Relaxed surfaces of Cu2ZnSiTe2S2 (P1)

Miller indices refer to the conventional cell with roughly a = 6.7 Å, b = 5.5 Å, c = 5.5 Å, alpha = 90.0°, beta = 112.8°, gamma = 65.8°. A slab's termination, or an adsorbate's site, needn't be the most stable one. Unless it was free, the lattice is the bulk crystal's, which may come from another functional.

A (102) slab (12 Cu, 12 S, 6 Si, 12 Te and 6 Zn atoms), relaxed in r2SCAN+rVV10 with the first 16 atoms held:
48
Lattice="5.5793 0 0 -0.0301 15.3823 0 0 0 24.5337" pbc="T T F"
Cu 5.532 9.804 11.083
Te 4.039 3.797 11.301
Cu 0.174 5.725 11.311
Te 4.104 7.713 11.265
S 4.161 11.605 11.335
Si 5.315 13.417 11.308
S 4.137 15.218 11.297
Zn 5.54 1.709 11.474
Cu 2.755 0.161 13.059
Te 1.297 13.452 13.241
S 1.385 1.962 13.311
Si 2.538 3.774 13.285
S 1.36 5.575 13.274
Te 1.233 9.537 13.277
Cu 2.947 11.464 13.288
Zn 2.733 7.448 13.451
Te 4.009 11.48 6.89
S 4.009 0.065 7.002
Te 3.863 7.58 7.167
S 4.1 3.585 7.288
Cu 4.945 13.618 7.733
Cu 5.236 9.61 7.995
Si 4.696 1.692 8.081
Zn 5.07 5.522 8.086
Cu 2.774 4.053 9.08
Cu 3.183 0.049 9.193
Zn 2.976 11.321 9.206
Te 1.322 1.917 9.275
Si 2.517 7.66 9.285
S 1.393 9.499 9.348
Te 1.315 13.446 9.29
S 1.368 5.791 9.382
Te 4.211 3.828 15.24
S 4.054 11.317 15.242
Te 4.052 15.322 15.225
Cu 0.238 5.945 15.314
S 4.194 7.663 15.289
Cu 0.323 1.734 15.418
Si 5.326 9.529 15.353
Zn 5.47 13.087 15.432
Si 1.875 0.113 16.422
Cu 2.393 7.621 16.606
Cu 2.293 11.692 16.564
Zn 2.279 3.79 16.931
S 1.295 13.584 17.209
Te 1.061 9.672 17.447
S 1.308 1.781 17.559
Te 1.078 5.798 17.721

A (102) slab (24 Cu, 24 S, 12 Si, 24 Te and 12 Zn atoms), relaxed in r2SCAN+rVV10 with the first 34 atoms held:
96
Lattice="5.5793 0 0 -0.0603 30.7645 0 0 0 26.1185" pbc="T T F"
Cu 5.532 9.804 11.083
Cu 5.501 25.186 11.083
Te 4.039 3.797 11.301
Cu 0.174 5.725 11.311
Te 4.104 7.713 11.265
S 4.161 11.605 11.335
Si 5.315 13.417 11.308
S 4.137 15.218 11.297
Te 4.009 19.18 11.301
Cu 0.144 21.107 11.311
Te 4.074 23.095 11.265
S 4.131 26.988 11.335
Si 5.285 28.799 11.308
S 4.107 30.6 11.297
Zn 5.54 1.709 11.474
Zn 5.51 17.091 11.474
Cu 2.755 0.161 13.059
Cu 2.725 15.543 13.059
Te 1.297 13.452 13.241
Te 1.267 28.835 13.241
S 1.385 1.962 13.311
Si 2.538 3.774 13.285
S 1.36 5.575 13.274
Te 1.233 9.537 13.277
Cu 2.947 11.464 13.288
S 1.354 17.345 13.311
Si 2.508 19.156 13.285
S 1.33 20.957 13.274
Te 1.202 24.919 13.277
Cu 2.917 26.847 13.288
Zn 2.733 7.448 13.451
Zn 2.703 22.83 13.451
Cu 5.527 5.901 15.036
Cu 5.497 21.283 15.036
Te 4.006 26.936 6.899
S 3.978 0.153 7.004
S 4.006 15.608 7.066
S 4.106 3.679 7.237
Te 3.902 7.691 7.169
S 4.143 19.159 7.188
Te 3.838 23.037 7.167
Te 4.683 11.944 7.469
Cu 4.892 29.1 7.742
Si 4.766 17.281 7.92
Cu 5.213 25.062 8.007
Si 4.632 1.779 8.121
Zn 5.088 5.566 8.066
Cu 5.243 9.627 8.074
Zn 5.123 21.042 8.082
Cu 2.807 19.372 9.044
Cu 2.797 4.082 9.064
Te 1.052 13.367 9.073
Cu 3.167 0.096 9.207
Cu 3.324 15.542 9.196
Zn 2.945 26.736 9.206
Te 1.3 1.967 9.26
Si 2.548 7.681 9.294
Te 1.291 17.303 9.254
Si 2.501 23.061 9.289
Te 1.271 28.859 9.287
S 1.383 5.838 9.366
S 1.464 9.545 9.366
Zn 2.915 11.45 9.364
S 1.396 21.16 9.388
S 1.371 24.897 9.354
Te 4.047 15.212 15.139
Te 4.168 3.762 15.244
S 4.155 11.408 15.229
S 4.021 26.702 15.244
Te 4.018 30.683 15.23
S 4.153 7.718 15.266
Si 5.325 9.575 15.344
Cu 0.122 17.163 15.307
Te 4.047 19.18 15.277
S 4.101 23.08 15.29
Si 5.286 24.915 15.347
Cu 0.334 1.7 15.42
Zn 5.451 28.46 15.443
Zn 0.069 13.224 15.644
Si 1.869 0.086 16.425
Cu 2.377 7.631 16.596
Cu 2.43 11.641 16.613
Cu 2.316 22.994 16.617
Cu 2.257 27.051 16.571
Zn 2.203 3.762 16.909
Zn 2.014 19.089 16.916
S 1.267 28.945 17.233
S 1.242 16.933 17.32
Te 1.067 9.667 17.431
S 1.536 13.504 17.444
Si 2.764 15.323 17.379
Te 0.951 5.798 17.512
Te 0.865 21.178 17.544
Te 1.002 25.044 17.456
S 1.297 1.75 17.577
Cu 4.856 15.99 17.797

A (102) slab (18 Cu, 18 S, 9 Si, 18 Te and 9 Zn atoms), relaxed in r2SCAN+rVV10 with the first 24 atoms held:
72
Lattice="5.5793 0 0 -0.0301 15.3823 0 0 0 30.463" pbc="T T F"
Cu 2.755 0.161 13.059
Te 1.297 13.452 13.241
S 1.385 1.962 13.311
Si 2.538 3.774 13.285
S 1.36 5.575 13.274
Te 1.233 9.537 13.277
Cu 2.947 11.464 13.288
Zn 2.733 7.448 13.451
Cu 5.527 5.901 15.036
Te 4.1 3.81 15.217
Cu 0.17 1.821 15.264
S 4.157 7.702 15.288
Si 5.311 9.514 15.261
S 4.133 11.315 15.25
Te 4.005 15.276 15.254
Zn 5.506 13.188 15.427
Cu 2.721 11.64 17.012
S 1.356 1.672 17.227
Te 1.228 5.633 17.23
Cu 2.943 7.561 17.241
Te 1.293 9.549 17.194
Si 2.504 15.253 17.238
S 1.35 13.441 17.264
Zn 2.729 3.545 17.404
Te 4.023 11.459 6.816
S 4 0.058 6.976
Te 3.848 7.56 7.157
S 4.086 3.578 7.28
Cu 4.937 13.6 7.677
Cu 5.232 9.599 7.961
Si 4.696 1.681 8.053
Zn 5.059 5.509 8.087
Cu 2.747 4.049 9.061
Zn 2.977 11.293 9.123
Cu 3.178 0.048 9.16
Te 1.331 13.432 9.212
Te 1.307 1.906 9.26
Si 2.497 7.645 9.269
S 1.384 9.488 9.327
S 1.347 5.782 9.396
Cu 5.514 9.812 11.051
Te 4.098 7.696 11.24
Si 5.36 13.379 11.229
Te 4.035 3.748 11.272
Cu 0.135 5.698 11.334
S 4.133 11.606 11.254
S 4.12 15.205 11.256
Zn 5.567 1.656 11.495
Cu 5.539 2.005 18.965
Te 3.963 11.374 19.236
Cu 0.08 13.301 19.18
Te 4.044 15.313 19.207
S 4.171 3.812 19.298
Si 5.364 5.646 19.286
S 4.126 7.423 19.291
Zn 5.524 9.315 19.44
Te 1.26 1.799 21.166
S 1.207 13.165 21.153
Te 1.431 5.685 21.252
Cu 3.025 7.814 21.326
S 1.376 9.514 21.281
Si 2.488 11.39 21.317
Cu 3.1 3.584 21.382
Zn 2.611 14.935 21.392
Si 4.657 1.968 22.391
Cu 5.049 13.544 22.501
Cu 5.141 9.476 22.587
Zn 5.058 5.644 22.923
S 4.082 0.055 23.142
Te 3.807 11.542 23.403
S 4.072 3.626 23.526
Te 3.864 7.647 23.734
